Relaxed structures from a DFT study of an adlayer of Cp on Mo(110)

They can include metastable forms and reference structures, such as a clean host or a free molecule. Learned potentials proposed many of the starting structures, and made any amorphous part.

A slab (C20H20Mo100), relaxed in rev-vdW-DF2 with the first 50 atoms held:
140
Lattice="13.6343 0 0 -4.5448 12.8545 0 0 0 25" pbc="T T F"
Mo 0 0 6
Mo 2.727 0 6
Mo 5.454 0 6
Mo 8.181 0 6
Mo 10.907 0 6
Mo -0.909 2.571 6
Mo 1.818 2.571 6
Mo 4.545 2.571 6
Mo 7.272 2.571 6
Mo 9.998 2.571 6
Mo -1.818 5.142 6
Mo 0.909 5.142 6
Mo 3.636 5.142 6
Mo 6.363 5.142 6
Mo 9.089 5.142 6
Mo -2.727 7.713 6
Mo 0 7.713 6
Mo 2.727 7.713 6
Mo 5.454 7.713 6
Mo 8.181 7.713 6
Mo -3.636 10.284 6
Mo -0.909 10.284 6
Mo 1.818 10.284 6
Mo 4.545 10.284 6
Mo 7.272 10.284 6
Mo 0.909 1.286 8.226
Mo 3.636 1.286 8.226
Mo 6.363 1.286 8.226
Mo 9.089 1.286 8.226
Mo 11.816 1.286 8.226
Mo 0 3.856 8.226
Mo 2.727 3.856 8.226
Mo 5.454 3.856 8.226
Mo 8.181 3.856 8.226
Mo 10.907 3.856 8.226
Mo -0.909 6.427 8.226
Mo 1.818 6.427 8.226
Mo 4.545 6.427 8.226
Mo 7.272 6.427 8.226
Mo 9.999 6.427 8.226
Mo -1.818 8.998 8.226
Mo 0.909 8.998 8.226
Mo 3.636 8.998 8.226
Mo 6.363 8.998 8.226
Mo 9.089 8.998 8.226
Mo -2.727 11.569 8.226
Mo 0 11.569 8.226
Mo 2.727 11.569 8.226
Mo 5.454 11.569 8.226
Mo 8.181 11.569 8.226
Mo 10.914 0.008 10.43
Mo 7.261 2.562 10.444
Mo 0.9 5.12 10.442
Mo 9.096 5.16 10.444
Mo -2.696 7.713 10.438
Mo 2.722 7.707 10.408
Mo -0.914 10.283 10.428
Mo 4.534 10.268 10.445
Mo 9.984 10.259 10.418
Mo -1.817 12.846 10.437
Mo 5.45 0.013 10.489
Mo 1.819 2.556 10.491
Mo 4.522 2.592 10.464
Mo 9.982 2.581 10.476
Mo 12.717 2.561 10.46
Mo -1.813 5.136 10.457
Mo 6.383 5.125 10.458
Mo 3.629 5.161 10.46
Mo 0.021 7.711 10.458
Mo 5.471 7.695 10.462
Mo 8.179 7.725 10.463
Mo 1.799 10.296 10.463
Mo 7.252 10.295 10.477
Mo 3.654 12.843 10.471
Mo 9.084 12.841 10.453
Mo 9.096 1.281 12.541
Mo 5.432 3.863 12.549
Mo 4.608 6.413 12.536
Mo -1.803 8.992 12.549
Mo 9.093 9.028 12.544
Mo 0.868 9.072 12.547
Mo 6.387 1.294 12.552
Mo 11.839 1.287 12.568
Mo 9.999 6.403 12.61
Mo 1.865 6.505 12.645
Mo 3.664 9.034 12.575
Mo -2.703 11.56 12.567
Mo 8.19 11.582 12.553
Mo 0.909 1.227 12.675
Mo 3.631 1.318 12.742
Mo 8.154 3.829 12.705
Mo 0.024 3.906 12.654
Mo 2.685 3.906 12.685
Mo 10.874 3.885 12.678
Mo -0.865 6.413 12.661
Mo 7.319 6.443 12.713
Mo 6.33 8.982 12.712
Mo 2.751 11.533 12.7
Mo -0.033 11.565 12.712
Mo 5.486 11.605 12.709
C 1.202 4.302 14.635
C -0.041 5.165 14.626
C 10.094 5.3 14.65
C 8.857 6.162 14.642
C 4.731 9.242 14.635
C 3.502 10.118 14.634
C -1.58 11.705 14.631
C -2.859 12.486 14.65
C 2.356 5.237 14.707
C 0.439 6.57 14.703
C 2.062 1.051 14.765
C 9.623 3.897 14.751
C 7.706 5.232 14.751
C 5.893 10.155 14.759
C 3.989 11.514 14.754
C -0.483 12.699 14.767
C 8.19 3.883 14.942
C 1.871 6.585 14.885
C 5.423 11.51 14.946
C 3.493 1.164 14.964
H 3.328 4.939 15.114
H -0.177 7.386 15.095
H 1.374 1.774 15.206
H 10.245 3.092 15.156
H 6.739 5.537 15.163
H 8.869 7.075 15.244
H 4.711 8.323 15.231
H 2.641 9.802 15.232
H 6.851 9.836 15.182
H -1.534 10.766 15.191
H -3.71 12.105 15.222
H 3.378 12.319 15.176
H 0.485 12.444 15.207
H 1.192 3.471 15.345
H -0.853 4.854 15.292
H 10.928 5.626 15.277
H 7.635 3.086 15.433
H 2.43 7.394 15.35
H 5.986 12.297 15.445
H 3.981 1.97 15.509

A slab (C20H20Mo100), relaxed in rev-vdW-DF2 with the first 50 atoms held:
140
Lattice="13.6343 0 0 -4.5448 12.8545 0 0 0 25" pbc="T T F"
Mo 0 0 6
Mo 2.727 0 6
Mo 5.454 0 6
Mo 8.181 0 6
Mo 10.907 0 6
Mo -0.909 2.571 6
Mo 1.818 2.571 6
Mo 4.545 2.571 6
Mo 7.272 2.571 6
Mo 9.998 2.571 6
Mo -1.818 5.142 6
Mo 0.909 5.142 6
Mo 3.636 5.142 6
Mo 6.363 5.142 6
Mo 9.089 5.142 6
Mo -2.727 7.713 6
Mo 0 7.713 6
Mo 2.727 7.713 6
Mo 5.454 7.713 6
Mo 8.181 7.713 6
Mo -3.636 10.284 6
Mo -0.909 10.284 6
Mo 1.818 10.284 6
Mo 4.545 10.284 6
Mo 7.272 10.284 6
Mo 0.909 1.286 8.226
Mo 3.636 1.286 8.226
Mo 6.363 1.286 8.226
Mo 9.089 1.286 8.226
Mo 11.816 1.286 8.226
Mo 0 3.856 8.226
Mo 2.727 3.856 8.226
Mo 5.454 3.856 8.226
Mo 8.181 3.856 8.226
Mo 10.907 3.856 8.226
Mo -0.909 6.427 8.226
Mo 1.818 6.427 8.226
Mo 4.545 6.427 8.226
Mo 7.272 6.427 8.226
Mo 9.999 6.427 8.226
Mo -1.818 8.998 8.226
Mo 0.909 8.998 8.226
Mo 3.636 8.998 8.226
Mo 6.363 8.998 8.226
Mo 9.089 8.998 8.226
Mo -2.727 11.569 8.226
Mo 0 11.569 8.226
Mo 2.727 11.569 8.226
Mo 5.454 11.569 8.226
Mo 8.181 11.569 8.226
Mo 2.747 0.011 10.446
Mo 10.924 0.023 10.404
Mo 4.536 2.597 10.443
Mo 7.263 2.558 10.45
Mo 12.718 2.558 10.448
Mo 0.895 5.121 10.439
Mo 9.092 5.161 10.442
Mo -2.7 7.711 10.436
Mo 2.717 7.698 10.407
Mo 1.815 2.57 10.461
Mo 9.978 2.581 10.473
Mo 6.379 5.126 10.457
Mo 11.816 5.137 10.458
Mo 3.626 5.159 10.467
Mo 0.018 7.709 10.458
Mo 5.464 7.697 10.464
Mo 8.172 7.733 10.475
Mo -0.926 10.297 10.457
Mo 1.806 10.299 10.477
Mo 4.543 10.273 10.454
Mo 7.265 10.294 10.458
Mo 9.99 10.275 10.453
Mo -4.527 12.835 10.485
Mo 3.637 12.847 10.46
Mo 0.928 12.852 10.478
Mo 11.795 1.28 12.539
Mo 5.417 3.847 12.545
Mo 4.594 6.417 12.55
Mo -1.813 8.961 12.546
Mo 0.88 9.045 12.543
Mo 3.622 1.273 12.615
Mo 6.397 1.252 12.569
Mo 9.078 1.25 12.559
Mo 0.011 3.868 12.618
Mo 9.998 6.406 12.614
Mo 3.637 9.012 12.564
Mo 9.082 9.008 12.562
Mo 8.142 11.535 12.577
Mo 5.451 11.589 12.567
Mo 0.934 1.244 12.669
Mo 8.15 3.827 12.7
Mo 2.69 3.89 12.677
Mo 10.861 3.869 12.671
Mo -0.874 6.399 12.664
Mo 7.32 6.425 12.705
Mo 1.838 6.471 12.666
Mo -2.739 11.529 12.707
Mo 0.001 11.597 12.719
Mo 6.343 8.98 12.811
Mo 2.784 11.515 12.777
C 3.777 0.106 14.65
C 1.145 4.17 14.639
C -0.098 5.021 14.637
C 8.825 6.176 14.642
C 3.661 10.011 14.648
C 4.497 11.246 14.65
C 2.564 0.992 14.659
C 9.616 3.921 14.75
C 2.292 5.111 14.727
C 7.684 5.232 14.749
C 10.07 5.33 14.658
C 0.364 6.428 14.72
C 4.62 8.852 14.684
C 5.929 10.795 14.695
C -1.273 11.568 14.747
C 1.388 0.095 14.752
C 8.184 3.889 14.938
C 1.796 6.458 14.905
C 5.98 9.345 14.927
C -2.707 11.588 14.938
H 3.263 4.819 15.14
H -0.26 7.235 15.12
H 4.316 7.908 15.149
H 0.425 0.422 15.158
H 4.641 0.409 15.248
H 10.245 3.121 15.154
H 6.713 5.526 15.16
H 8.82 7.096 15.234
H -0.671 10.752 15.156
H 6.681 11.438 15.166
H 2.6 1.892 15.279
H 1.137 3.283 15.28
H -0.927 4.695 15.273
H 10.899 5.664 15.288
H 2.778 9.954 15.294
H 4.208 12.095 15.276
H 7.637 3.083 15.424
H 2.334 7.262 15.405
H -3.28 10.804 15.431
H 6.646 8.889 15.663

A slab (C25H25Mo100), relaxed in rev-vdW-DF2 with the first 50 atoms held:
150
Lattice="13.6343 0 0 -4.5448 12.8545 0 0 0 25" pbc="T T F"
Mo 0 0 6
Mo 2.727 0 6
Mo 5.454 0 6
Mo 8.181 0 6
Mo 10.907 0 6
Mo -0.909 2.571 6
Mo 1.818 2.571 6
Mo 4.545 2.571 6
Mo 7.272 2.571 6
Mo 9.998 2.571 6
Mo -1.818 5.142 6
Mo 0.909 5.142 6
Mo 3.636 5.142 6
Mo 6.363 5.142 6
Mo 9.089 5.142 6
Mo -2.727 7.713 6
Mo 0 7.713 6
Mo 2.727 7.713 6
Mo 5.454 7.713 6
Mo 8.181 7.713 6
Mo -3.636 10.284 6
Mo -0.909 10.284 6
Mo 1.818 10.284 6
Mo 4.545 10.284 6
Mo 7.272 10.284 6
Mo 0.909 1.286 8.226
Mo 3.636 1.286 8.226
Mo 6.363 1.286 8.226
Mo 9.089 1.286 8.226
Mo 11.816 1.286 8.226
Mo 0 3.856 8.226
Mo 2.727 3.856 8.226
Mo 5.454 3.856 8.226
Mo 8.181 3.856 8.226
Mo 10.907 3.856 8.226
Mo -0.909 6.427 8.226
Mo 1.818 6.427 8.226
Mo 4.545 6.427 8.226
Mo 7.272 6.427 8.226
Mo 9.999 6.427 8.226
Mo -1.818 8.998 8.226
Mo 0.909 8.998 8.226
Mo 3.636 8.998 8.226
Mo 6.363 8.998 8.226
Mo 9.089 8.998 8.226
Mo -2.727 11.569 8.226
Mo 0 11.569 8.226
Mo 2.727 11.569 8.226
Mo 5.454 11.569 8.226
Mo 8.181 11.569 8.226
Mo 5.453 0.011 10.395
Mo -1.812 5.149 10.436
Mo 0.904 5.131 10.41
Mo 0.014 7.731 10.44
Mo 10.899 7.704 10.41
Mo 4.556 10.287 10.394
Mo 0.026 0.007 10.455
Mo 2.741 0.015 10.454
Mo 8.186 0.007 10.461
Mo 10.932 0.001 10.459
Mo 1.799 2.583 10.479
Mo 4.535 2.57 10.482
Mo 7.264 2.595 10.459
Mo 9.988 2.556 10.462
Mo 12.709 2.58 10.454
Mo 3.645 5.131 10.472
Mo 9.104 5.129 10.454
Mo 6.362 5.169 10.455
Mo 2.724 7.725 10.471
Mo 5.463 7.731 10.455
Mo 8.198 7.699 10.48
Mo -0.896 10.286 10.471
Mo 1.821 10.288 10.466
Mo 7.274 10.274 10.483
Mo 9.986 10.289 10.475
Mo 1.797 6.427 12.539
Mo -1.812 8.974 12.54
Mo 6.341 1.215 12.619
Mo 11.761 1.179 12.634
Mo 0.939 1.284 12.565
Mo 3.63 1.346 12.601
Mo 9.09 1.287 12.631
Mo 8.1 3.77 12.634
Mo 2.681 3.915 12.625
Mo -0.961 6.353 12.571
Mo 7.264 6.456 12.565
Mo 3.591 9.011 12.584
Mo 6.421 9.012 12.602
Mo 9.163 8.976 12.627
Mo 0.025 11.53 12.585
Mo 5.396 11.524 12.619
Mo 2.718 11.556 12.559
Mo 10.867 3.796 12.674
Mo -0.047 3.857 12.678
Mo 5.45 3.918 12.738
Mo 10.015 6.381 12.678
Mo 8.239 11.584 12.74
Mo 4.566 6.494 12.773
Mo -2.668 11.617 12.772
Mo 0.914 9.004 12.911
C 10.596 0.24 14.616
C 7.604 2.358 14.617
C -0.838 5.215 14.62
C -2.071 6.088 14.62
C 1.782 7.347 14.643
C -0.922 9.26 14.645
C 12.1 0.058 14.656
C 5.271 2.034 14.663
C 6.929 3.715 14.655
C -1.316 3.82 14.717
C 10.407 5.173 14.718
C 2.718 6.168 14.666
C 4.057 8.098 14.681
C 2.63 8.577 14.658
C -2.349 9.731 14.675
C -0.057 10.478 14.658
C 6.525 10.788 14.666
C -0.998 11.654 14.681
C 6.546 1.341 14.787
C 5.473 3.486 14.834
C 7.826 11.463 14.836
C 5.445 11.758 14.787
C 10.877 3.811 14.885
C 4.083 6.653 14.893
C -2.362 11.181 14.892
H 4.327 1.593 15.017
H 6.426 9.752 15.025
H 2.393 5.236 15.148
H 12.727 0.759 15.219
H 10.158 1.06 15.194
H 8.522 2.22 15.197
H -0.702 3.025 15.152
H 7.38 4.54 15.219
H 0.007 5.526 15.24
H 9.453 5.487 15.152
H -2.058 6.988 15.241
H 4.806 8.709 15.185
H -3.111 9.107 15.162
H -0.681 12.567 15.187
H 0.912 7.289 15.305
H -0.674 8.419 15.3
H 6.687 0.429 15.372
H 10.336 3.046 15.437
H 2.402 9.378 15.371
H 0.774 10.54 15.371
H 4.539 11.587 15.372
H 4.879 4.05 15.558
H 4.778 6.178 15.589
H 8.556 11.092 15.56
H -3.047 11.675 15.584

A slab (C25H25Mo100), relaxed in rev-vdW-DF2 with the first 50 atoms held:
150
Lattice="13.6343 0 0 -4.5448 12.8545 0 0 0 25" pbc="T T F"
Mo 0 0 6
Mo 2.727 0 6
Mo 5.454 0 6
Mo 8.181 0 6
Mo 10.907 0 6
Mo -0.909 2.571 6
Mo 1.818 2.571 6
Mo 4.545 2.571 6
Mo 7.272 2.571 6
Mo 9.998 2.571 6
Mo -1.818 5.142 6
Mo 0.909 5.142 6
Mo 3.636 5.142 6
Mo 6.363 5.142 6
Mo 9.089 5.142 6
Mo -2.727 7.713 6
Mo 0 7.713 6
Mo 2.727 7.713 6
Mo 5.454 7.713 6
Mo 8.181 7.713 6
Mo -3.636 10.284 6
Mo -0.909 10.284 6
Mo 1.818 10.284 6
Mo 4.545 10.284 6
Mo 7.272 10.284 6
Mo 0.909 1.286 8.226
Mo 3.636 1.286 8.226
Mo 6.363 1.286 8.226
Mo 9.089 1.286 8.226
Mo 11.816 1.286 8.226
Mo 0 3.856 8.226
Mo 2.727 3.856 8.226
Mo 5.454 3.856 8.226
Mo 8.181 3.856 8.226
Mo 10.907 3.856 8.226
Mo -0.909 6.427 8.226
Mo 1.818 6.427 8.226
Mo 4.545 6.427 8.226
Mo 7.272 6.427 8.226
Mo 9.999 6.427 8.226
Mo -1.818 8.998 8.226
Mo 0.909 8.998 8.226
Mo 3.636 8.998 8.226
Mo 6.363 8.998 8.226
Mo 9.089 8.998 8.226
Mo -2.727 11.569 8.226
Mo 0 11.569 8.226
Mo 2.727 11.569 8.226
Mo 5.454 11.569 8.226
Mo 8.181 11.569 8.226
Mo 0.002 0.003 10.416
Mo 1.794 2.569 10.426
Mo 10.001 2.587 10.411
Mo 0.911 5.141 10.446
Mo 3.63 5.122 10.436
Mo -1.806 5.167 10.442
Mo 0.007 7.722 10.448
Mo 5.443 7.708 10.41
Mo -0.906 10.277 10.43
Mo 1.804 10.291 10.43
Mo 0.926 12.831 10.433
Mo 4.551 2.548 10.47
Mo 7.261 2.586 10.464
Mo 12.706 2.574 10.465
Mo 9.104 5.127 10.459
Mo 6.353 5.158 10.466
Mo 2.731 7.717 10.474
Mo 8.189 7.688 10.462
Mo 10.899 7.719 10.464
Mo 4.534 10.286 10.466
Mo 7.261 10.273 10.453
Mo 9.995 10.283 10.481
Mo 3.635 12.842 10.474
Mo 6.373 12.842 10.486
Mo -1.798 12.852 10.461
Mo 11.847 1.26 12.547
Mo 7.321 6.395 12.542
Mo 3.609 9.058 12.54
Mo 0.924 1.3 12.551
Mo 3.631 1.279 12.56
Mo 9.131 1.349 12.551
Mo 8.131 3.849 12.591
Mo 2.726 3.883 12.62
Mo -0.917 6.386 12.593
Mo 6.363 9.037 12.58
Mo -2.763 11.616 12.56
Mo 6.322 1.288 12.741
Mo 10.904 3.828 12.663
Mo -0.022 3.87 12.657
Mo 5.385 3.869 12.694
Mo 1.867 6.407 12.656
Mo 10.028 6.401 12.71
Mo 4.577 6.471 12.679
Mo -1.806 9.038 12.677
Mo 0.93 9.02 12.655
Mo 9.043 8.95 12.681
Mo -0.012 11.541 12.654
Mo 2.8 11.642 12.666
Mo 8.21 11.597 12.719
Mo 5.438 11.511 12.814
C 8.086 1.99 14.62
C 3.914 4.138 14.64
C 2.666 4.987 14.643
C -0.785 5.26 14.627
C -2.04 6.092 14.633
C 7.411 9.138 14.627
C -1.739 10.791 14.614
C 9.117 0.95 14.703
C -1.235 3.848 14.71
C 5.055 5.082 14.741
C 10.461 5.146 14.731
C 3.124 6.399 14.725
C 6.236 10.085 14.662
C 3.891 12.475 14.664
C 2.417 12.782 14.678
C 6.76 1.379 14.844
C -0.308 8.968 14.772
C -1.716 9.341 14.831
C 8.624 9.973 14.753
C 0.501 10.188 14.767
C -0.396 11.345 14.807
C 6.813 11.451 14.795
C 10.968 3.805 14.897
C 4.559 6.43 14.913
H -2.617 11.398 14.902
C 8.247 11.351 14.947
H 8.276 3.011 14.993
H -0.603 3.045 15.106
H 9.492 5.435 15.149
H 2.503 7.198 15.145
H 3.916 3.228 15.249
H 6.023 4.792 15.16
H 0.054 8.034 15.203
H 7.349 8.205 15.199
H 9.544 9.584 15.191
H 1.504 10.2 15.193
H 1.766 12.127 15.249
H 10.022 1.097 15.296
H 1.843 4.66 15.286
H 0.038 5.591 15.268
H -2.047 6.977 15.27
H 5.382 9.802 15.289
H 6.297 12.249 15.326
H 10.437 3.006 15.408
H 5.101 7.229 15.416
H 4.202 11.719 15.396
H -0.217 12.243 15.402
H -2.435 8.807 15.453
H 8.848 12.091 15.475
H 6.055 1.786 15.574

A slab (C25H25Mo100), relaxed in rev-vdW-DF2 with the first 50 atoms held:
150
Lattice="13.6343 0 0 -4.5448 12.8545 0 0 0 25" pbc="T T F"
Mo 0 0 6
Mo 2.727 0 6
Mo 5.454 0 6
Mo 8.181 0 6
Mo 10.907 0 6
Mo -0.909 2.571 6
Mo 1.818 2.571 6
Mo 4.545 2.571 6
Mo 7.272 2.571 6
Mo 9.998 2.571 6
Mo -1.818 5.142 6
Mo 0.909 5.142 6
Mo 3.636 5.142 6
Mo 6.363 5.142 6
Mo 9.089 5.142 6
Mo -2.727 7.713 6
Mo 0 7.713 6
Mo 2.727 7.713 6
Mo 5.454 7.713 6
Mo 8.181 7.713 6
Mo -3.636 10.284 6
Mo -0.909 10.284 6
Mo 1.818 10.284 6
Mo 4.545 10.284 6
Mo 7.272 10.284 6
Mo 0.909 1.286 8.226
Mo 3.636 1.286 8.226
Mo 6.363 1.286 8.226
Mo 9.089 1.286 8.226
Mo 11.816 1.286 8.226
Mo 0 3.856 8.226
Mo 2.727 3.856 8.226
Mo 5.454 3.856 8.226
Mo 8.181 3.856 8.226
Mo 10.907 3.856 8.226
Mo -0.909 6.427 8.226
Mo 1.818 6.427 8.226
Mo 4.545 6.427 8.226
Mo 7.272 6.427 8.226
Mo 9.999 6.427 8.226
Mo -1.818 8.998 8.226
Mo 0.909 8.998 8.226
Mo 3.636 8.998 8.226
Mo 6.363 8.998 8.226
Mo 9.089 8.998 8.226
Mo -2.727 11.569 8.226
Mo 0 11.569 8.226
Mo 2.727 11.569 8.226
Mo 5.454 11.569 8.226
Mo 8.181 11.569 8.226
Mo 10.915 0.013 10.401
Mo 7.282 2.591 10.409
Mo 12.709 2.566 10.421
Mo -1.816 5.142 10.444
Mo 0.903 5.118 10.436
Mo 9.098 5.169 10.44
Mo -2.725 7.722 10.442
Mo 2.713 7.695 10.402
Mo -0.927 10.291 10.433
Mo 9.998 10.273 10.437
Mo -1.799 12.828 10.443
Mo 1.833 2.548 10.475
Mo 4.535 2.583 10.478
Mo 9.982 2.577 10.463
Mo 6.37 5.125 10.47
Mo 3.63 5.156 10.478
Mo 0 7.716 10.471
Mo 5.465 7.693 10.473
Mo 8.161 7.721 10.474
Mo 1.811 10.289 10.465
Mo 4.549 10.289 10.463
Mo 7.278 10.291 10.464
Mo -4.517 12.849 10.468
Mo 0.911 12.841 10.475
Mo 3.638 12.848 10.469
Mo 11.815 1.286 12.544
Mo 6.431 1.351 12.527
Mo 0.881 9.047 12.541
Mo 3.604 8.982 12.529
Mo 9.119 1.244 12.555
Mo 0.929 1.281 12.566
Mo 5.41 3.844 12.606
Mo 0.001 3.865 12.604
Mo 10.891 3.858 12.645
Mo -0.873 6.41 12.648
Mo 4.59 6.408 12.579
Mo 9.993 6.399 12.587
Mo 5.43 11.571 12.624
Mo 8.15 11.635 12.569
Mo 8.194 3.837 12.664
Mo 2.684 3.87 12.707
Mo 7.3 6.396 12.707
Mo 1.82 6.453 12.68
Mo -1.8 9.016 12.659
Mo 9.09 9.029 12.674
Mo -2.743 11.53 12.681
Mo 0.099 11.625 12.662
Mo 3.618 1.261 12.759
Mo 6.339 8.986 12.782
Mo 2.747 11.504 12.858
C 1.174 4.108 14.645
C -0.095 4.919 14.645
C 10.111 5.353 14.64
C 8.826 6.134 14.639
C 3.518 9.851 14.643
C 9.26 10.903 14.614
C 6.547 0.812 14.684
C 5.543 1.886 14.665
C 9.718 3.925 14.71
C 2.289 5.082 14.749
C 7.731 5.144 14.744
C 0.323 6.342 14.72
C 4.482 8.702 14.651
C 5.78 10.65 14.719
C 4.341 11.1 14.671
C 1.282 12.352 14.657
C -0.188 12.712 14.686
C -3.066 8.989 14.778
C 9.183 9.447 14.816
C -2.187 10.16 14.786
C -3.01 11.366 14.842
C 4.205 1.306 14.864
C 8.29 3.822 14.902
C 1.755 6.418 14.912
C 5.836 9.198 14.902
H 8.427 11.57 14.899
H 5.76 2.887 15.065
H 10.38 3.141 15.099
H -0.32 7.128 15.135
H 4.19 7.745 15.099
H 7.484 0.915 15.238
H 1.201 3.192 15.243
H 3.261 4.818 15.177
H 6.753 5.395 15.164
H 8.776 7.037 15.249
H -2.762 8.038 15.218
H -1.178 10.113 15.197
H -0.92 4.57 15.273
H 10.927 5.71 15.277
H 2.627 9.765 15.276
H 6.492 11.283 15.251
H -0.846 12.07 15.264
H 7.798 2.997 15.41
H 2.259 7.229 15.434
H 8.427 8.983 15.448
H 1.56 11.611 15.422
H 4.077 11.897 15.377
H -2.776 12.262 15.416
H 3.5 1.73 15.586
H 6.488 8.719 15.638

A slab (C30H30Mo100), relaxed in rev-vdW-DF2 with the first 50 atoms held:
160
Lattice="13.6343 0 0 -4.5448 12.8545 0 0 0 25" pbc="T T F"
Mo 0 0 6
Mo 2.727 0 6
Mo 5.454 0 6
Mo 8.181 0 6
Mo 10.907 0 6
Mo -0.909 2.571 6
Mo 1.818 2.571 6
Mo 4.545 2.571 6
Mo 7.272 2.571 6
Mo 9.998 2.571 6
Mo -1.818 5.142 6
Mo 0.909 5.142 6
Mo 3.636 5.142 6
Mo 6.363 5.142 6
Mo 9.089 5.142 6
Mo -2.727 7.713 6
Mo 0 7.713 6
Mo 2.727 7.713 6
Mo 5.454 7.713 6
Mo 8.181 7.713 6
Mo -3.636 10.284 6
Mo -0.909 10.284 6
Mo 1.818 10.284 6
Mo 4.545 10.284 6
Mo 7.272 10.284 6
Mo 0.909 1.286 8.226
Mo 3.636 1.286 8.226
Mo 6.363 1.286 8.226
Mo 9.089 1.286 8.226
Mo 11.816 1.286 8.226
Mo 0 3.856 8.226
Mo 2.727 3.856 8.226
Mo 5.454 3.856 8.226
Mo 8.181 3.856 8.226
Mo 10.907 3.856 8.226
Mo -0.909 6.427 8.226
Mo 1.818 6.427 8.226
Mo 4.545 6.427 8.226
Mo 7.272 6.427 8.226
Mo 9.999 6.427 8.226
Mo -1.818 8.998 8.226
Mo 0.909 8.998 8.226
Mo 3.636 8.998 8.226
Mo 6.363 8.998 8.226
Mo 9.089 8.998 8.226
Mo -2.727 11.569 8.226
Mo 0 11.569 8.226
Mo 2.727 11.569 8.226
Mo 5.454 11.569 8.226
Mo 8.181 11.569 8.226
Mo 2.723 0.01 10.443
Mo 8.159 0.018 10.438
Mo 1.841 2.564 10.426
Mo 0.926 5.135 10.44
Mo 11.815 5.134 10.393
Mo 5.463 7.721 10.449
Mo 8.188 7.731 10.409
Mo -0.923 10.271 10.438
Mo 1.806 10.292 10.405
Mo 13.629 0.006 10.456
Mo -0.905 2.564 10.46
Mo 4.55 2.555 10.469
Mo 7.277 2.584 10.454
Mo 9.986 2.558 10.455
Mo 3.638 5.127 10.452
Mo 6.363 5.118 10.469
Mo 9.105 5.141 10.474
Mo -0.011 7.711 10.461
Mo 2.746 7.716 10.465
Mo 10.902 7.71 10.487
Mo -3.616 10.298 10.463
Mo 4.523 10.299 10.466
Mo 7.279 10.274 10.463
Mo 6.359 12.831 10.456
Mo 0.901 12.852 10.452
Mo -0.001 3.861 12.512
Mo 7.321 6.48 12.548
Mo 9.119 1.354 12.615
Mo 10.961 3.908 12.649
Mo -0.881 6.418 12.585
Mo 10.02 6.439 12.555
Mo 0.885 8.987 12.579
Mo 3.615 8.982 12.592
Mo 6.292 8.98 12.591
Mo -2.729 11.507 12.611
Mo 5.479 11.537 12.553
Mo 0.051 11.598 12.588
Mo 0.917 1.308 12.656
Mo 3.657 1.255 12.707
Mo 6.369 1.274 12.672
Mo 11.765 1.266 12.679
Mo 2.736 3.812 12.662
Mo 5.543 3.928 12.665
Mo 1.826 6.41 12.728
Mo 4.53 6.423 12.729
Mo 9.074 8.963 12.669
Mo 2.775 11.53 12.684
Mo 8.19 11.556 12.681
Mo 8.178 3.822 12.788
Mo -1.777 9.051 12.829
C 5.14 0.082 14.593
C 10.246 1.62 14.617
C 9.076 2.588 14.641
C 0.892 3.01 14.58
C 6.242 7.142 14.586
C -0.139 8.491 14.64
C -3.943 11.284 14.616
C 1.058 11.507 14.627
C 2.289 1.186 14.73
C 3.13 2.409 14.736
C 11.456 2.457 14.697
C 9.665 3.945 14.737
C 6.624 4.781 14.663
C 5.141 5.069 14.677
C 7.288 6.118 14.695
C 0.317 6.163 14.748
C -0.763 7.135 14.711
C 1.357 8.26 14.681
C -2.713 10.408 14.664
C 8.524 10.392 14.715
C 6.328 0.93 14.844
C 0.9 1.576 14.806
C 2.237 3.573 14.783
C 4.931 6.521 14.83
C 10.403 9.016 14.761
C 7.456 0.036 14.94
H -0.003 3.564 14.872
C 11.093 3.842 14.878
C 1.595 6.827 14.874
H 6.401 8.174 14.944
C 8.967 9.036 14.895
C 2.502 11.532 14.898
H 12.363 2.064 15.146
H 7.555 10.726 15.102
H 2.59 0.247 15.19
H 4.277 0.308 15.21
H 4.485 4.403 15.235
H 9.146 4.767 15.226
H 0.162 5.201 15.217
H 1.994 8.969 15.217
H 0.449 10.771 15.157
H -3.932 12.172 15.244
H 8.43 0.321 15.314
H 10.216 0.742 15.274
H 4.091 2.433 15.253
H 8.257 2.353 15.323
H 8.174 6.296 15.31
H -1.628 6.93 15.346
H -2.691 8.236 15.287
H -0.502 9.259 15.334
H 0.169 1.044 15.414
H 6.263 1.854 15.427
H 6.958 4.029 15.39
H 11.708 4.595 15.368
H 8.4 8.27 15.415
H -1.92 10.725 15.354
H 3.062 10.736 15.391
H 2.415 4.404 15.469
H 2.381 6.44 15.521
H 4.236 6.948 15.557
